Relaxed structures: Fm-3m NbN(100) on Ia-3 AgSbF6(100)

10 cells of NbN(100) on 1 of AgSbF6(100), with [021] along [001]; the film is strained by −2.6% and −2.6% in the plane and +1.2% along its normal. The learned potential PET-MAD placed the film on the substrate, for up to three pairs of terminations. DFT then relaxed up to 6 Å on each side of the interface, with the rest of the substrate held and the rest of the film rigid, and the same atoms of each slab alone.

The interface (16 Ag, 96 F, 60 N, 60 Nb and 16 Sb atoms), relaxed in r2SCAN+rVV10:
248
Lattice="9.5874 0 0 0 9.5874 0 0 0 44.8" pbc="T T F"
Ag 7.085 2.76 6.815
F 8.573 4.522 6.78
F 5.803 5.048 6.766
Ag 7.288 6.815 6.844
F 3.6 0.522 6.855
F 1.197 9.054 6.86
F 9.157 1.594 7.083
F 5.216 7.994 7.065
F 4.161 3.137 7.265
F 0.634 6.43 7.26
F 6.161 0.838 7.485
F 8.225 8.738 7.49
F 1.476 3.79 7.591
F 3.311 5.788 7.598
Sb 0.107 0.149 8.208
Sb 4.688 9.434 8.203
Sb 4.628 4.653 8.27
Sb 0.164 4.925 8.275
F 1.503 1.18 8.973
F 6.129 3.644 8.951
F 8.264 5.944 8.972
F 3.296 8.403 8.973
F 8.998 3.462 9.243
F 5.382 6.12 9.235
F 4.327 1.299 9.387
F 0.467 8.282 9.388
F 8.48 0.787 9.547
F 5.905 8.799 9.54
F 3.61 4.159 9.79
F 1.195 5.427 9.784
Ag 2.613 2.215 10.832
Ag 7.347 2.514 10.781
Ag 7.018 7.061 10.787
Ag 2.176 7.374 10.835
F 1.093 0.587 11.689
F 5.887 4.206 11.689
F 8.494 5.381 11.689
F 3.7 9 11.689
F 5.381 1.442 12.038
F 0.587 3.352 12.038
F 4.206 6.236 12.038
F 9 8.146 12.038
F 8.146 1.093 12.544
F 3.352 3.7 12.544
F 1.442 5.887 12.544
F 6.236 8.494 12.544
Sb 0 0 13.131
Sb 4.794 0 13.131
Sb 0 4.794 13.131
Sb 4.794 4.794 13.131
F 3.352 1.093 13.718
F 8.146 3.7 13.718
F 6.236 5.887 13.718
F 1.442 8.494 13.718
F 0.587 1.442 14.225
F 5.381 3.352 14.225
F 9 6.236 14.225
F 4.207 8.146 14.225
F 5.887 0.587 14.573
F 1.093 4.207 14.573
F 3.7 5.381 14.573
F 8.494 9 14.573
Ag 2.397 2.397 15.528
Ag 7.191 2.397 15.528
Ag 2.397 7.191 15.528
Ag 7.191 7.191 15.528
F 3.7 0.587 16.483
F 8.494 4.206 16.483
F 5.887 5.381 16.483
F 1.093 9 16.483
F 9 1.442 16.831
F 4.207 3.352 16.831
F 0.587 6.236 16.831
F 5.381 8.146 16.831
F 6.236 1.093 17.338
F 1.442 3.7 17.338
F 3.352 5.887 17.338
F 8.146 8.494 17.338
Sb 0 0 17.925
Sb 4.794 0 17.925
Sb 0 4.794 17.925
Sb 4.794 4.794 17.925
F 1.442 1.093 18.512
F 6.236 3.7 18.512
F 8.146 5.887 18.512
F 3.352 8.494 18.512
F 4.206 1.442 19.018
F 9 3.352 19.018
F 5.381 6.236 19.018
F 0.587 8.146 19.018
F 8.494 0.587 19.367
F 3.7 4.207 19.367
F 1.093 5.381 19.367
F 5.887 9 19.367
Ag 6.829 2.068 20.129
Ag 7.412 7.437 20.128
Ag 2.002 2.764 20.24
Ag 2.788 6.757 20.318
F 8.63 5.712 21.011
F 3.74 8.809 21.187
F 6.554 4.014 21.429
F 1.027 0.913 21.468
F 4.56 5.844 21.801
F 3.911 3.337 21.919
F 8.724 8.537 21.894
F 5.536 1.138 22.032
F 0.406 3.516 22.009
F 6.168 8.156 22.169
F 8.156 1.578 22.271
F 1.175 5.954 22.401
Sb 9.05 5.05 22.803
Sb 4.719 9.194 22.773
Sb 9.465 0.369 22.889
Sb 5.277 4.4 22.906
F 3.265 0.659 23.345
F 1.223 8.733 23.415
F 3.961 7.669 23.601
Ag 2.455 3.014 23.733
F 0.711 1.566 24.156
F 8.304 0.073 24.432
Ag 2.008 6.802 24.379
F 5.637 9.382 24.479
F 4.617 2.401 24.617
F 7.471 3.259 24.586
F 0.703 4.362 24.624
F 3.593 5.055 24.589
F 6.388 6.195 24.573
F 9.194 7.003 24.605
N 3.515 0.429 26.378
N 0.708 8.99 26.428
N 2.538 3.264 26.545
Nb 7.386 3.311 26.548
N 5.506 4.218 26.455
N 8.314 5.211 26.478
N 4.479 7.122 26.521
N 7.307 8.087 26.516
N 6.498 1.382 26.574
Nb 4.519 2.298 26.621
N 9.282 2.297 26.581
N 1.669 6.167 26.647
Nb 6.415 6.181 26.55
Nb 9.235 7.113 26.641
Nb 8.382 0.306 26.705
Nb 1.603 1.335 26.737
Nb 0.626 4.286 26.738
Nb 3.621 5.104 26.708
Nb 5.433 9.114 26.701
Nb 2.63 8.156 26.775
Nb 3.572 0.392 28.684
Nb 6.356 1.33 28.742
Nb 9.312 2.361 28.75
Nb 5.431 4.286 28.666
Nb 8.396 5.156 28.689
Nb 4.54 7.104 28.72
Nb 7.446 8.1 28.724
Nb 0.644 9.072 28.694
Nb 2.672 3.315 28.755
Nb 1.541 6.112 28.812
N 8.325 0.475 28.94
N 1.672 1.387 28.892
N 4.515 2.325 28.932
N 7.344 3.263 28.87
N 6.48 6.162 28.881
N 9.303 7.135 28.931
N 2.564 8.049 28.897
N 5.48 8.98 28.947
N 0.718 4.179 28.988
N 3.522 5.269 28.962
N 3.51 0.525 30.967
N 2.556 3.217 31.046
N 5.489 4.313 30.993
N 8.335 5.128 31.003
N 4.548 7.048 31.049
N 7.351 8.142 31.041
N 0.717 8.921 30.983
N 6.453 1.303 31.058
N 9.266 2.391 31.063
N 1.671 6.232 31.072
Nb 8.444 0.394 31.199
Nb 1.516 1.311 31.178
Nb 4.561 2.385 31.185
Nb 7.318 3.249 31.177
Nb 0.702 4.303 31.213
Nb 3.536 5.137 31.204
Nb 6.505 6.193 31.177
Nb 9.242 7.067 31.181
Nb 2.715 8.139 31.186
Nb 5.359 9.044 31.203
Nb 3.555 0.407 33.329
N 8.349 0.407 33.329
N 1.637 1.366 33.329
Nb 6.431 1.366 33.329
N 4.514 2.325 33.329
Nb 9.307 2.325 33.329
Nb 2.596 3.284 33.329
N 7.39 3.284 33.329
N 0.679 4.242 33.329
Nb 5.472 4.242 33.329
N 3.555 5.201 33.329
Nb 8.349 5.201 33.329
Nb 1.637 6.16 33.329
N 6.431 6.16 33.329
Nb 4.514 7.119 33.329
N 9.307 7.119 33.329
N 2.596 8.077 33.329
Nb 7.39 8.077 33.329
Nb 0.679 9.036 33.329
N 5.472 9.036 33.329
N 3.555 0.404 35.507
N 6.431 1.362 35.507
N 9.307 2.321 35.507
N 2.596 3.28 35.507
N 5.472 4.239 35.507
N 8.349 5.197 35.507
N 1.637 6.156 35.507
N 4.514 7.115 35.507
N 7.39 8.073 35.507
N 0.679 9.032 35.507
Nb 8.349 0.404 35.73
Nb 1.638 1.363 35.73
Nb 4.514 2.322 35.73
Nb 7.39 3.28 35.73
Nb 0.679 4.239 35.73
Nb 3.555 5.198 35.73
Nb 6.431 6.157 35.73
Nb 9.308 7.115 35.73
Nb 2.596 8.074 35.73
Nb 5.473 9.033 35.73
Nb 3.566 0.398 37.663
Nb 6.442 1.357 37.663
Nb 9.318 2.316 37.663
Nb 2.607 3.275 37.663
Nb 5.483 4.233 37.663
Nb 8.36 5.192 37.663
Nb 1.648 6.151 37.663
Nb 4.525 7.109 37.663
Nb 7.401 8.068 37.663
Nb 0.69 9.027 37.663
N 8.36 0.399 37.965
N 1.649 1.358 37.965
N 4.525 2.317 37.965
N 7.402 3.275 37.965
N 0.69 4.234 37.965
N 3.567 5.193 37.965
N 6.443 6.152 37.965
N 9.319 7.11 37.965
N 2.608 8.069 37.965
N 5.484 9.028 37.965

The strained slab of Fm-3m NbN(100) alone (60 N and 60 Nb atoms), relaxed in r2SCAN+rVV10:
120
Lattice="9.5874 0 0 0 9.5874 0 0 0 25.6" pbc="T T F"
N 3.567 0.367 6.972
N 6.462 1.324 6.972
N 9.32 2.284 6.971
N 2.628 3.241 6.972
N 5.485 4.202 6.972
N 8.38 5.159 6.972
N 1.65 6.119 6.972
N 4.545 7.076 6.972
N 7.402 8.037 6.972
N 0.71 8.994 6.972
Nb 8.379 0.359 7.352
Nb 1.651 1.331 7.352
Nb 4.544 2.276 7.352
Nb 7.404 3.249 7.352
Nb 0.709 4.194 7.352
Nb 3.569 5.166 7.352
Nb 6.461 6.111 7.352
Nb 9.321 7.084 7.352
Nb 2.626 8.029 7.352
Nb 5.486 9.001 7.352
Nb 3.643 0.325 9.304
Nb 6.384 1.367 9.304
Nb 9.396 2.243 9.304
Nb 2.549 3.285 9.304
Nb 5.561 4.16 9.304
Nb 8.302 5.202 9.304
Nb 1.726 6.078 9.304
Nb 4.467 7.12 9.304
Nb 7.478 7.995 9.304
Nb 0.632 9.037 9.304
N 8.296 0.395 9.487
N 1.731 1.298 9.486
N 4.461 2.312 9.487
N 7.484 3.215 9.486
N 0.626 4.23 9.487
N 3.649 5.133 9.486
N 6.378 6.147 9.487
N 9.401 7.05 9.486
N 2.544 8.065 9.487
N 5.566 8.968 9.486
N 3.649 0.331 11.566
N 6.377 1.362 11.566
N 9.402 2.248 11.566
N 2.543 3.28 11.566
N 5.567 4.166 11.566
N 8.295 5.197 11.567
N 1.732 6.083 11.566
N 4.46 7.115 11.567
N 7.484 8.001 11.566
N 0.625 9.032 11.567
Nb 8.287 0.408 11.794
Nb 1.74 1.285 11.794
Nb 4.452 2.326 11.794
Nb 7.493 3.202 11.794
Nb 0.617 4.243 11.794
Nb 3.658 5.12 11.794
Nb 6.369 6.161 11.794
Nb 9.41 7.037 11.794
Nb 2.534 8.078 11.794
Nb 5.575 8.955 11.794
Nb 3.576 0.369 13.912
N 8.37 0.369 13.912
N 1.658 1.327 13.912
Nb 6.452 1.327 13.912
N 4.535 2.286 13.912
Nb 9.328 2.286 13.912
Nb 2.617 3.245 13.912
N 7.411 3.245 13.912
N 0.7 4.204 13.912
Nb 5.493 4.204 13.912
N 3.576 5.162 13.912
Nb 8.37 5.162 13.912
Nb 1.658 6.121 13.912
N 6.452 6.121 13.912
Nb 4.535 7.08 13.912
N 9.328 7.08 13.912
N 2.617 8.039 13.912
Nb 7.411 8.039 13.912
Nb 0.7 8.997 13.912
N 5.493 8.997 13.912
N 3.576 0.365 16.09
N 6.452 1.324 16.09
N 9.328 2.282 16.09
N 2.617 3.241 16.09
N 5.493 4.2 16.09
N 8.37 5.159 16.09
N 1.658 6.117 16.09
N 4.535 7.076 16.09
N 7.411 8.035 16.09
N 0.7 8.994 16.09
Nb 8.37 0.366 16.313
Nb 1.659 1.324 16.313
Nb 4.535 2.283 16.313
Nb 7.411 3.242 16.313
Nb 0.7 4.201 16.313
Nb 3.576 5.159 16.313
Nb 6.452 6.118 16.313
Nb 9.329 7.077 16.313
Nb 2.617 8.035 16.313
Nb 5.494 8.994 16.313
Nb 3.587 0.36 18.247
Nb 6.463 1.318 18.247
Nb 9.339 2.277 18.247
Nb 2.628 3.236 18.247
Nb 5.504 4.195 18.247
Nb 8.38 5.153 18.247
Nb 1.669 6.112 18.247
Nb 4.545 7.071 18.247
Nb 7.422 8.03 18.247
Nb 0.711 8.988 18.247
N 8.381 0.36 18.548
N 1.67 1.319 18.548
N 4.546 2.278 18.548
N 7.423 3.237 18.548
N 0.711 4.195 18.548
N 3.587 5.154 18.548
N 6.464 6.113 18.548
N 9.34 7.072 18.548
N 2.629 8.03 18.548
N 5.505 8.989 18.548
